Relaxed structures: In0.8125Ga0.1875As/In0.5Al0.1875Ga0.3125As0.3125P0.6875 on InP(001)

Each layer is strained to the substrate's lattice, and an alloy is one quasirandom cell.

Bulk In0.5Al0.1875Ga0.3125As0.3125P0.6875, strained in its (001) plane (3 Al, 5 As, 5 Ga, 8 In and 11 P atoms), relaxed in r2SCAN+rVV10:
32
Lattice="8.3226 0 0 0 8.3226 0 0 0 11.1087" pbc="T T T"
Ga 0.075 0.014 0.622
Ga 0.044 4.136 0.602
In 4.117 4.195 0.579
Ga 4.073 8.295 0.578
As 6.233 0.021 1.85
As 6.347 4.138 1.971
P 2.075 8.231 1.969
As 1.969 4.253 2.099
Al 2.001 6.331 3.423
In 6.328 6.287 3.447
In 2.052 2 3.472
In 6.276 2.033 3.509
As 4.052 6.251 4.769
P 4.156 2.075 4.898
P 0.122 6.371 4.9
P 0.012 1.968 5.016
In 4.132 0.006 6.35
In 0.044 4.199 6.324
In 4.12 4.156 6.338
Ga 0.039 8.299 6.333
P 6.354 8.221 7.647
P 1.973 0.005 7.754
P 6.24 4.259 7.756
P 2.082 4.147 7.865
Al 2.092 6.269 9.023
Al 6.228 6.28 9.02
Ga 2.043 2.041 9.076
In 6.277 2.038 9.073
P 4.15 6.36 10.264
P 4.042 1.971 10.375
As 0.007 6.243 10.364
P 0.117 2.071 10.473

A superlattice of the two layers (4 Al, 33 As, 13 Ga, 31 In and 15 P atoms), relaxed in r2SCAN:
96
Lattice="8.3226 0 0 0 8.3226 0 0 0 35.0682" pbc="T T T"
In 0.007 4.204 0.744
Ga 4.156 4.165 0.784
In 4.17 8.321 0.81
In 8.314 8.288 0.852
As 2.171 4.164 2.214
As 6.155 4.269 2.251
As 2.101 0.006 2.367
As 6.218 8.21 2.422
In 2.119 2.132 3.847
In 6.215 2.127 3.798
In 2.116 6.198 3.843
Ga 6.195 6.189 3.823
As 8.217 6.221 5.241
As 8.316 2.088 5.336
As 4.181 2.182 5.439
As 4.258 6.14 5.363
Ga 4.187 4.176 6.858
In 8.308 4.18 6.867
In 4.182 8.305 6.863
In 8.301 8.293 6.864
As 2.19 4.176 8.3
As 6.141 4.163 8.329
As 2.093 8.316 8.427
As 6.23 0 8.458
In 2.133 2.13 9.957
In 6.2 2.128 9.959
In 2.133 6.2 9.955
In 6.197 6.197 9.957
As -0.001 6.203 11.448
As 8.316 2.116 11.469
As 4.181 2.188 11.622
As 4.169 6.14 11.6
In 8.291 8.308 12.978
Ga 4.19 4.18 13.084
In 8.293 4.173 13.074
In 4.185 8.312 13.063
As 2.046 0.002 14.526
As 2.177 4.16 14.486
As 6.147 4.244 14.618
As 6.27 8.232 14.638
In 2.083 2.087 16.066
In 6.232 2.069 16.125
In 2.072 6.236 16.061
Ga 6.239 6.249 16.09
As 4.237 6.326 17.529
As 8.236 6.218 17.565
As 4.127 1.983 17.664
As 0.024 2.089 17.67
Ga 8.314 4.177 18.989
Ga 0.037 8.291 18.971
Ga 4.103 8.272 19.019
In 4.145 4.197 19.062
As 6.25 0.001 20.29
P 2.049 8.211 20.336
As 6.363 4.149 20.442
As 1.934 4.263 20.482
In 2.03 1.994 21.849
Al 1.987 6.329 21.826
In 6.291 2.022 21.938
In 6.334 6.292 21.907
As 4.035 6.251 23.182
P 4.14 2.072 23.287
P 0.135 6.372 23.333
P 0.024 1.966 23.438
In 0.049 4.197 24.745
In 4.113 4.15 24.746
In 4.124 0.011 24.756
Ga 0.047 8.301 24.753
P 6.354 8.224 26.051
P 1.974 0.008 26.17
P 6.239 4.259 26.169
P 2.083 4.148 26.288
Al 2.092 6.276 27.438
Al 6.232 6.287 27.43
Ga 2.044 2.037 27.492
In 6.283 2.035 27.488
P 4.151 6.376 28.664
P 4.044 1.962 28.776
As 0.011 6.256 28.791
P 0.122 2.063 28.898
Ga 0.052 4.137 30.12
In 4.113 4.198 30.053
Ga 4.074 8.298 30.104
Ga 0.085 0.018 30.187
As 6.215 0.028 31.397
As 6.328 4.139 31.439
P 2.106 8.238 31.539
As 1.996 4.254 31.596
In 6.286 6.255 32.943
In 2.098 2.038 33.025
In 6.225 2.076 33.017
Al 2.038 6.299 32.957
P 0.102 6.291 34.335
As 4.069 6.157 34.374
P 8.309 2.047 34.46
P 4.175 2.175 34.527
